Relaxed structures from a DFT study of CH3CH2C(C)(O)CHCC adsorbed on Ru(10-15)

They can include metastable forms and reference structures, such as a clean host or a free molecule. Learned potentials proposed many of the starting structures, and made any amorphous part.

A slab (C7H6ORu80), relaxed in rev-vdW-DF2 with the first 40 atoms held:
94
Lattice="12.5651 0 0 -1.1695 10.7792 0 0 0 25" pbc="T T F"
Ru 6.883 0.747 6
Ru 6.591 3.442 6
Ru 6.299 6.136 6
Ru 6.006 8.831 6
Ru 0.308 0.034 6.134
Ru 0.016 2.728 6.134
Ru -0.276 5.423 6.134
Ru -0.569 8.118 6.134
Ru 4.544 1.856 6.803
Ru 4.252 4.551 6.803
Ru 3.96 7.246 6.803
Ru 3.667 9.941 6.803
Ru 10.535 1.143 6.937
Ru 10.242 3.838 6.937
Ru 9.95 6.533 6.937
Ru 9.657 9.227 6.937
Ru 2.498 0.271 7.607
Ru 2.205 2.966 7.607
Ru 1.913 5.661 7.607
Ru 1.621 8.355 7.607
Ru 8.196 2.252 7.741
Ru 7.903 4.947 7.741
Ru 7.611 7.642 7.741
Ru 7.318 10.337 7.741
Ru 0.159 1.381 8.411
Ru -0.134 4.075 8.411
Ru -0.426 6.77 8.411
Ru -0.718 9.465 8.411
Ru 6.149 0.667 8.544
Ru 5.857 3.362 8.544
Ru 5.564 6.057 8.544
Ru 5.272 8.752 8.544
Ru 10.385 2.49 9.214
Ru 10.092 5.185 9.214
Ru 9.8 7.88 9.214
Ru 9.508 10.574 9.214
Ru 3.81 1.777 9.348
Ru 3.518 4.471 9.348
Ru 3.225 7.166 9.348
Ru 2.933 9.861 9.348
Ru 8.323 0.899 9.997
Ru 8.041 3.597 10.018
Ru 7.763 6.286 10.017
Ru 7.454 8.974 10.005
Ru 1.77 0.186 10.116
Ru 1.472 2.888 10.119
Ru 1.181 5.585 10.108
Ru 0.885 8.275 10.121
Ru 6.013 2.009 10.807
Ru 5.713 4.713 10.797
Ru 5.402 7.399 10.801
Ru 5.122 10.097 10.802
Ru 11.976 1.296 10.948
Ru 11.714 4.013 10.945
Ru 11.386 6.686 10.976
Ru 11.091 9.403 10.963
Ru 3.931 0.424 11.639
Ru 3.643 3.113 11.631
Ru 3.343 5.826 11.639
Ru 3.052 8.512 11.635
Ru 9.043 7.795 11.73
Ru 8.771 10.419 11.707
Ru 9.652 2.422 11.769
Ru 9.353 5.127 11.786
Ru 1.603 1.515 12.338
Ru 1.34 4.269 12.33
Ru 1 6.93 12.342
Ru 0.715 9.609 12.338
Ru 6.943 6.239 12.485
Ru 6.648 8.859 12.48
Ru 7.535 0.787 12.599
Ru 7.215 3.526 12.598
Ru 12.033 2.667 13.096
Ru 11.642 5.335 13.148
Ru 11.325 8.096 13.115
Ru 12.122 0.007 13.172
C 9.454 0.893 13.206
Ru 5.3 1.93 13.239
Ru 5.006 4.634 13.231
Ru 4.711 7.323 13.239
Ru 4.428 10.016 13.239
C 9.099 3.746 13.258
C 10.547 1.275 14.011
C 9.772 3.714 14.648
O 10.646 4.874 14.72
C 10.722 2.496 14.757
H 7.396 2.244 15.324
H 8.109 4.676 15.596
H 11.327 2.491 15.672
C 8.796 3.845 15.828
C 8.021 2.576 16.171
H 8.693 1.744 16.429
H 9.405 4.161 16.691
H 7.356 2.757 17.027

A slab (C7H6ORu80), relaxed in rev-vdW-DF2 with the first 40 atoms held:
94
Lattice="12.5651 0 0 -1.1695 10.7792 0 0 0 25" pbc="T T F"
Ru 6.883 0.747 6
Ru 6.591 3.442 6
Ru 6.299 6.136 6
Ru 6.006 8.831 6
Ru 0.308 0.034 6.134
Ru 0.016 2.728 6.134
Ru -0.276 5.423 6.134
Ru -0.569 8.118 6.134
Ru 4.544 1.856 6.803
Ru 4.252 4.551 6.803
Ru 3.96 7.246 6.803
Ru 3.667 9.941 6.803
Ru 10.535 1.143 6.937
Ru 10.242 3.838 6.937
Ru 9.95 6.533 6.937
Ru 9.657 9.227 6.937
Ru 2.498 0.271 7.607
Ru 2.205 2.966 7.607
Ru 1.913 5.661 7.607
Ru 1.621 8.355 7.607
Ru 8.196 2.252 7.741
Ru 7.903 4.947 7.741
Ru 7.611 7.642 7.741
Ru 7.318 10.337 7.741
Ru 0.159 1.381 8.411
Ru -0.134 4.075 8.411
Ru -0.426 6.77 8.411
Ru -0.718 9.465 8.411
Ru 6.149 0.667 8.544
Ru 5.857 3.362 8.544
Ru 5.564 6.057 8.544
Ru 5.272 8.752 8.544
Ru 10.385 2.49 9.214
Ru 10.092 5.185 9.214
Ru 9.8 7.88 9.214
Ru 9.508 10.574 9.214
Ru 3.81 1.777 9.348
Ru 3.518 4.471 9.348
Ru 3.225 7.166 9.348
Ru 2.933 9.861 9.348
Ru 8.331 0.89 10.005
Ru 8.03 3.593 9.997
Ru 7.749 6.292 10.017
Ru 7.47 8.982 10.015
Ru 1.762 0.191 10.121
Ru 1.479 2.881 10.116
Ru 1.179 5.583 10.119
Ru 0.889 8.28 10.108
Ru 5.999 2.013 10.803
Ru 5.721 4.705 10.809
Ru 5.422 7.407 10.798
Ru 5.109 10.094 10.801
Ru 11.685 3.99 10.947
Ru 11.422 6.709 10.946
Ru 11.968 1.319 10.963
Ru 11.095 9.38 10.976
Ru 3.929 0.428 11.635
Ru 3.64 3.119 11.639
Ru 3.35 5.808 11.631
Ru 3.051 8.521 11.64
Ru 9.647 2.335 11.707
Ru 8.75 10.489 11.73
Ru 9.361 5.113 11.764
Ru 9.062 7.825 11.78
Ru 1.592 1.525 12.338
Ru 1.313 4.208 12.338
Ru 1.045 6.965 12.331
Ru 0.708 9.624 12.343
Ru 7.526 0.776 12.48
Ru 6.651 8.934 12.484
Ru 7.239 3.485 12.606
Ru 6.925 6.219 12.6
Ru 12.202 0.011 13.115
Ru 11.742 5.362 13.092
Ru 5.304 1.931 13.24
Ru 11.829 2.703 13.171
C 9.157 3.587 13.208
Ru 5.011 4.626 13.239
C 8.819 6.443 13.241
Ru 4.714 7.329 13.231
Ru 11.345 8.032 13.153
Ru 4.419 10.018 13.239
C 10.252 3.967 14.009
C 9.479 6.408 14.636
C 10.43 5.191 14.749
O 10.348 7.566 14.73
H 7.747 5.643 15.634
H 7.843 7.411 15.564
H 11.049 5.191 15.654
C 8.434 6.499 15.755
C 9.027 6.53 17.163
H 9.755 7.347 17.262
H 9.53 5.585 17.415
H 8.233 6.689 17.905
